Relaxed structures from a DFT study of the aqueous equilibrium [Mn(H2O)6]²⁺ + C6H5N3 ⇌ [Mn(C6H5N3)(H2O)5]²⁺ + H2O; ligand, in any protonation state: benzotriazole

They can include metastable forms and fragments. Learned potentials proposed many of the starting structures.

A dissolved species (6 C, 15 H, 1 Mn, 3 N and 5 O atoms, charge +2, sextet), relaxed in B3LYP-D4 in a continuum of water:
30
pbc="F F F"
Mn 1.413 0.967 -0.152
C -1.3 -0.87 0.124
C -2.08 -0.083 0.992
C -3.332 -0.579 1.32
C -3.807 -1.818 0.808
C -3.05 -2.601 -0.05
C -1.782 -2.095 -0.382
N -0.762 -2.539 -1.174
N 0.257 -1.691 -1.171
N -0.041 -0.686 -0.4
H -1.713 0.868 1.378
H -3.977 -0.007 1.99
H -4.803 -2.16 1.102
H -3.412 -3.55 -0.447
O 2.078 0.441 -2.219
O 2.893 2.623 -0.105
O -0.087 2.434 -0.881
O 2.981 -0.381 0.685
O 0.848 1.497 1.922
H -0.707 -3.393 -1.73
H 3.017 0.562 -2.432
H 1.871 -0.48 -2.457
H 3.832 2.38 -0.146
H 2.781 3.341 -0.748
H -0.113 3.301 -0.443
H -0.096 2.625 -1.833
H 3.645 -0.712 0.059
H 3.484 -0.057 1.449
H 0.404 0.819 2.457
H 1.557 1.848 2.484

A dissolved species (6 C, 17 H, 1 Mn, 3 N and 6 O atoms, charge +2, sextet), relaxed in B3LYP-D4 in a continuum of water:
33
pbc="F F F"
Mn 0.541 0.141 1.519
C -1.768 -0.368 -2.246
C -1.891 -0.409 -3.645
C -0.736 -0.133 -4.361
C 0.496 0.175 -3.719
C 0.614 0.215 -2.339
C -0.55 -0.069 -1.599
N -0.789 -0.119 -0.246
N -2.04 -0.417 -0.043
N -2.64 -0.569 -1.215
H -2.839 -0.643 -4.131
H -0.769 -0.15 -5.452
H 1.37 0.388 -4.338
H 1.553 0.46 -1.844
O 1.664 0.266 3.411
O 2.206 1.391 0.587
O -1.633 0.295 2.669
O -0.161 2.334 1.696
O 2.004 -1.433 0.511
O 0.068 -1.972 2.328
H -3.632 -0.807 -1.248
H 1.888 1.146 3.755
H 1.311 -0.229 4.167
H 2.402 2.267 0.956
H 3.067 0.958 0.477
H -1.737 -0.285 3.439
H -2.232 -0.065 1.988
H 0.438 2.987 2.089
H -0.918 2.272 2.303
H 2.887 -1.475 0.911
H 2.166 -1.317 -0.439
H 0.524 -2.596 1.739
H -0.864 -2.24 2.321

A dissolved species (6 C, 13 H, 1 Mn, 3 N and 4 O atoms, charge +2, sextet), relaxed in B3LYP-D4 in a continuum of water:
27
pbc="F F F"
Mn -1.881 -0.426 -0.21
C 1.297 0.269 0.148
C 1.309 1.212 1.193
C 2.548 1.71 1.562
C 3.749 1.293 0.924
C 3.752 0.365 -0.106
C 2.495 -0.138 -0.479
N 2.079 -1.04 -1.416
N 0.767 -1.193 -1.391
N 0.274 -0.42 -0.463
H 0.389 1.528 1.683
H 2.611 2.444 2.369
H 4.697 1.72 1.259
H 4.669 0.041 -0.6
O -2.139 0.957 1.452
O -2.813 0.979 -1.541
O -2.808 -1.888 1.07
O -1.974 -1.914 -1.838
H 2.636 -1.572 -2.086
H -1.932 1.895 1.304
H -2.995 0.946 1.912
H -3.357 1.7 -1.184
H -3.272 0.659 -2.335
H -3.315 -2.62 0.683
H -3.302 -1.602 1.856
H -2.418 -2.758 -1.654
H -1.065 -2.144 -2.111

A dissolved species with 12 outer waters (6 C, 39 H, 1 Mn, 3 N and 17 O atoms, charge +2, sextet), relaxed in B3LYP-D4 in a continuum of water:
66
pbc="F F F"
Mn 0.369 0.735 0.253
C -2.399 -0.871 -0.579
C -3.078 0.134 -1.294
C -4.248 -0.241 -1.934
C -4.745 -1.573 -1.874
C -4.092 -2.571 -1.167
C -2.904 -2.189 -0.518
N -2.001 -2.855 0.256
N -1.028 -2.041 0.635
N -1.237 -0.849 0.153
H -2.699 1.154 -1.33
H -4.811 0.504 -2.501
H -5.673 -1.811 -2.398
H -4.472 -3.591 -1.113
O 0.186 0.907 -1.981
O 2.158 2.1 0.345
O -1.049 2.337 0.576
O 1.886 -0.856 -0.271
O 0.57 0.439 2.486
H -1.985 -3.851 0.597
H 0.953 1.406 -2.38
H 0.249 -0.013 -2.324
H 2.863 1.731 -0.238
H 1.972 2.997 -0.033
H -1.151 2.607 1.519
H -1.085 3.142 0.006
H 1.496 -1.493 -0.906
H 2.315 -1.341 0.474
H 0.468 -0.501 2.769
H 1.494 0.672 2.747
O 3.161 -1.665 1.99
H 3.352 -0.748 2.293
H 4.007 -2.138 1.995
O 3.822 0.728 -1.373
H 3.251 -0.014 -1.062
H 4.735 0.485 -1.158
O 0.613 -2.323 2.872
H 1.56 -2.26 2.616
H 0.117 -2.336 2.018
O -1.535 2.654 -3.286
H -1.034 1.921 -2.857
H -2.447 2.334 -3.351
O 3.216 1.043 2.665
H 3.684 1.573 3.328
H 3.033 1.637 1.904
O -1.149 2.456 3.301
H -0.519 1.706 3.198
H -0.65 3.144 3.767
O -0.263 -4.854 3.533
H 0.136 -3.965 3.362
H 0.489 -5.457 3.63
O -1.069 4.358 -1.241
H -1.333 3.833 -2.043
H -1.657 5.128 -1.203
O 1.634 4.353 -1.065
H 2.037 5.226 -0.947
H 0.657 4.499 -1.133
O 2.223 2.372 -2.969
H 2.102 3.156 -2.388
H 2.946 1.864 -2.546
O 0.465 -1.829 -2.448
H 0.898 -2.177 -3.244
H -0.365 -2.326 -2.377
O -1.83 -5.359 1.342
H -1.234 -5.233 2.126
H -1.377 -6.005 0.779
